Relaxed point defects in CaMn4Si2 (P42/mnm)

Each is one defect in a periodic cell, named by the atoms that it adds and removes. Nearby atoms may have rearranged, and its site needn't be the most stable one. Unless it was free, the lattice is the bulk crystal's, which may come from another functional.

One Ca vacancy (Ca7Mn32Si16, net moment 0.3 μB), relaxed in r2SCAN:
55
Lattice="-7.7612 7.7612 0 7.7612 0 7.7832 15.5223 15.5223 15.5664" pbc="T T T"
Mn -1.191 3.215 1.946
Si -2.196 5.566 1.946
Mn -4.546 6.57 1.946
Mn -0.659 5.073 3.894
Si 1.678 6.083 3.893
Mn -2.689 7.102 3.894
Si -1.678 9.439 3.893
Si 5.565 5.565 5.831
Mn 3.22 6.562 5.839
Mn -1.199 10.981 5.839
Ca 0 7.761 5.857
Ca 3.881 3.881 7.775
Mn 7.102 5.073 7.781
Mn 5.073 7.102 7.781
Mn 2.665 8.407 7.799
Mn 0.646 10.426 7.799
Ca 3.881 11.642 7.805
Mn 8.964 4.532 9.729
Ca 7.761 7.761 9.729
Mn 4.532 8.964 9.729
Si 2.177 9.938 9.729
Mn 6.558 10.991 9.729
Si 5.585 13.346 9.729
Mn 3.23 14.319 9.729
Mn 10.45 8.42 11.677
Mn 8.42 10.45 11.677
Ca 3.881 11.642 11.653
Ca 11.642 11.642 11.683
Mn 7.115 12.858 11.659
Mn 5.097 14.876 11.659
Mn 12.302 8.961 13.619
Si 9.957 9.957 13.627
Mn 8.961 12.302 13.619
Si 13.326 13.326 13.627
Mn 10.981 14.323 13.619
Ca 7.761 15.522 13.601
Mn 6.562 18.742 13.619
Si 13.845 9.439 15.565
Mn 14.876 12.858 15.582
Si 9.439 13.845 15.565
Mn 12.858 14.876 15.582
Mn 10.45 16.181 15.564
Si 13.845 17.2 15.574
Mn 8.42 18.211 15.564
Si 9.439 21.606 15.574
Mn 16.713 12.307 17.512
Mn 12.307 16.713 17.512
Si 9.957 17.718 17.512
Mn 18.187 16.169 19.443
Mn 16.169 18.187 19.443
Si 17.2 13.845 19.451
Si 13.845 17.2 19.451
Mn 20.063 16.722 21.406
Si 17.719 17.719 21.397
Mn 16.722 20.063 21.406

One Mn vacancy (Ca8Mn31Si16, net moment 4 μB), relaxed in r2SCAN:
55
Lattice="-7.7612 7.7612 0 7.7612 0 7.7832 15.5223 15.5223 15.5664" pbc="T T T"
Mn -1.206 3.196 1.91
Si -2.185 5.552 1.934
Mn -4.54 6.567 1.931
Ca 3.87 3.883 3.896
Mn -0.668 5.078 3.897
Si 1.67 6.102 3.912
Mn -2.699 7.095 3.879
Si -1.69 9.433 3.889
Si 5.576 5.552 5.849
Mn 3.221 6.567 5.853
Ca -0.024 7.785 5.862
Mn -1.206 10.957 5.873
Mn 7.138 4.973 7.783
Mn 5.077 7.101 7.783
Mn 2.666 8.455 7.783
Ca 3.852 11.637 7.783
Mn 8.946 4.555 9.746
Ca 7.752 7.758 9.726
Mn 4.528 8.968 9.721
Si 2.174 9.962 9.729
Mn 6.561 10.984 9.739
Si 5.544 13.322 9.732
Mn 3.203 14.32 9.741
Mn 10.439 8.435 11.688
Mn 8.403 10.443 11.702
Mn 7.093 12.839 11.669
Mn 5.062 14.856 11.688
Si 6.072 17.194 11.677
Mn 12.289 8.968 13.628
Si 9.936 9.962 13.62
Mn 8.946 12.316 13.604
Si 13.305 13.322 13.617
Mn 10.965 14.32 13.609
Ca 7.752 15.519 13.623
Mn 6.561 18.745 13.61
Si 13.839 9.452 15.566
Mn 14.848 12.849 15.566
Si 9.437 13.856 15.566
Mn 12.811 14.863 15.566
Mn 10.447 16.196 15.566
Si 13.726 17.194 15.566
Mn 8.409 18.215 15.566
Ca 11.624 19.41 15.566
Si 9.427 21.613 15.566
Mn 16.707 12.31 17.516
Ca 15.498 15.546 17.487
Mn 12.267 16.713 17.542
Si 9.935 17.732 17.521
Si 17.192 13.864 19.437
Mn 18.2 16.196 19.445
Mn 16.165 18.204 19.431
Ca 19.392 11.644 19.453
Mn 20.028 16.713 21.374
Si 17.696 17.732 21.395
Mn 16.707 20.071 21.4

One Si vacancy (Ca8Mn32Si15, net moment 0.1 μB), relaxed in r2SCAN:
55
Lattice="-7.7612 7.7612 0 7.7612 0 7.7832 15.5223 15.5223 15.5664" pbc="T T T"
Si -1.685 1.685 0
Ca -3.888 3.888 0
Si -6.076 6.076 0
Mn -1.168 3.228 1.953
Si -2.211 5.56 1.958
Mn -4.55 6.564 1.97
Mn -0.666 5.077 3.891
Mn -2.679 7.095 3.908
Si -1.679 9.44 3.896
Si 5.55 5.56 5.826
Mn 3.211 6.564 5.813
Ca 0.004 7.757 5.832
Mn -1.168 10.989 5.83
Mn 7.068 5.057 7.783
Mn 5.095 7.086 7.783
Mn 2.695 8.401 7.783
Si 6.089 9.433 7.783
Mn 0.652 10.428 7.783
Ca 3.851 11.672 7.783
Mn 8.984 4.559 9.653
Ca 7.749 7.773 9.74
Mn 4.546 8.947 9.724
Si 2.21 9.945 9.71
Mn 6.576 10.976 9.724
Si 5.577 13.312 9.71
Mn 3.202 14.299 9.653
Si 9.436 6.086 11.637
Ca 3.877 11.646 11.635
Mn 10.445 8.427 11.674
Mn 8.428 10.44 11.691
Ca 11.638 11.646 11.715
Mn 7.095 12.839 11.675
Si 9.436 13.847 11.713
Mn 5.082 14.856 11.658
Mn 12.308 8.947 13.626
Si 9.971 9.945 13.64
Si 13.338 13.312 13.64
Ca 7.749 15.535 13.609
Mn 6.576 18.737 13.626
Mn 8.984 12.32 13.696
Mn 10.963 14.299 13.696
Mn 14.882 12.828 15.566
Mn 12.855 14.871 15.566
Mn 10.465 16.215 15.566
Mn 8.436 18.189 15.566
Mn 16.719 12.311 17.537
Ca 15.526 15.518 17.518
Mn 12.294 16.691 17.519
Si 9.962 17.734 17.524
Mn 16.189 18.201 19.441
Mn 18.206 16.188 19.459
Si 13.844 17.201 19.454
Mn 20.056 16.691 21.397
Si 17.723 17.734 21.392
Mn 16.719 20.072 21.379
